Relaxed structures from a DFT study of P on Se's site next to a vacancy of Se in WSe2 (P63/mmc); 2H polytype, at the measured lattice

They can include metastable forms, forms that only their symmetry keeps from distorting, and reference structures, such as a clean host or a free molecule. Many lattices were held, and may come from another functional. Learned potentials proposed many of the starting structures, and made any amorphous part.

A supercell with the defect (1 P, 78 Se and 40 W atoms, charge -1), relaxed in r2SCAN:
119
Lattice="6.564 -11.3692 0 3.282 0 12.96 -11.487 -8.5269 0" pbc="T T T"
Se -3.286 -18.953 1.557
Se -4.924 -16.109 1.565
Se -1.642 -16.106 1.565
Se -6.564 -13.264 1.564
Se -3.281 -13.264 1.568
Se 0.002 -13.264 1.571
Se 3.285 -13.261 1.571
Se -8.212 -10.419 1.556
Se -4.923 -10.422 1.566
Se -1.641 -10.423 1.571
Se 1.64 -10.424 1.572
Se 4.919 -10.429 1.569
Se -6.565 -7.579 1.563
Se -3.282 -7.579 1.569
Se -0.003 -7.582 1.569
Se 3.28 -7.583 1.567
Se -4.922 -4.735 1.569
Se -1.644 -4.735 1.567
Se 1.636 -4.737 1.564
Se -0.006 -1.89 1.56
W -4.924 -18.004 3.233
W -1.645 -18.003 3.231
W -6.565 -15.16 3.234
W -3.283 -15.16 3.236
W -0.001 -15.16 3.238
W -8.206 -12.315 3.23
W -4.924 -12.317 3.236
W -1.641 -12.317 3.24
W 1.642 -12.317 3.242
W 4.923 -12.318 3.243
W -9.85 -9.474 3.23
W -6.567 -9.475 3.231
W -3.283 -9.474 3.238
W -0.001 -9.475 3.241
W 3.281 -9.476 3.24
W -4.924 -6.631 3.236
W -1.642 -6.631 3.238
W 1.639 -6.632 3.235
W -3.283 -3.788 3.24
W -0.002 -3.786 3.234
Se -3.283 -18.949 4.9
Se -4.924 -16.108 4.904
Se -1.643 -16.109 4.905
Se -6.567 -13.264 4.903
Se -3.284 -13.265 4.908
Se -0.002 -13.266 4.911
Se 3.281 -13.265 4.912
Se -8.206 -10.423 4.898
Se -4.927 -10.421 4.904
Se -1.644 -10.422 4.911
Se 1.64 -10.421 4.912
Se 4.924 -10.42 4.909
Se -6.567 -7.58 4.901
Se -3.284 -7.579 4.908
Se 0 -7.577 4.909
Se 3.282 -7.578 4.906
Se -4.925 -4.738 4.908
Se -1.64 -4.736 4.907
Se 1.641 -4.735 4.902
Se 0.002 -1.896 4.905
Se 1.656 -0.945 7.913
Se -6.576 -9.494 8.002
Se 3.304 -3.766 8.049
Se -1.672 -18.013 8.053
Se -3.279 -15.162 8.088
Se -0.006 -15.169 8.087
Se 3.288 -15.16 8.081
Se -4.919 -12.319 8.081
Se -1.636 -12.32 8.091
Se 1.652 -12.325 8.086
Se 4.954 -12.335 8.054
Se -3.284 -9.471 8.081
Se 0.002 -9.471 8.082
Se 3.289 -9.474 8.07
Se 6.596 -9.48 8.055
Se -4.918 -6.636 8.071
Se -1.632 -6.618 8.077
Se 1.652 -6.621 8.07
Se 4.938 -6.628 8.079
Se 0.005 -3.753 8.057
W -1.651 -16.131 9.749
W 1.642 -16.114 9.745
W 3.313 -13.267 9.744
W 8.205 -10.549 9.667
W -4.972 -10.405 9.736
W -1.642 -10.418 9.75
W 1.653 -10.422 9.744
W 4.953 -10.435 9.716
W -6.595 -7.632 9.705
W -3.275 -7.573 9.742
W 0.011 -7.565 9.742
W 3.295 -7.574 9.74
W 6.574 -7.594 9.748
W -1.623 -4.715 9.741
W 1.653 -4.698 9.716
W 4.923 -4.727 9.743
W 0.119 -1.819 9.67
W 3.229 -1.819 9.66
W -3.283 -13.266 9.755
W 0.009 -13.273 9.755
P -6.662 -9.477 11.265
Se -1.68 -18.118 11.377
Se -3.281 -15.174 11.42
Se -0.003 -15.186 11.415
Se 3.295 -15.161 11.413
Se -4.939 -12.289 11.413
Se -1.637 -12.315 11.418
Se 1.669 -12.319 11.413
Se 5.033 -12.314 11.379
Se 6.62 -9.561 11.378
Se -3.317 -9.471 11.405
Se 0.008 -9.464 11.409
Se 3.313 -9.481 11.396
Se -4.96 -6.669 11.39
Se -1.628 -6.612 11.408
Se 1.657 -6.595 11.395
Se 4.928 -6.63 11.412
Se 0.062 -3.691 11.374
Se 3.257 -3.68 11.369
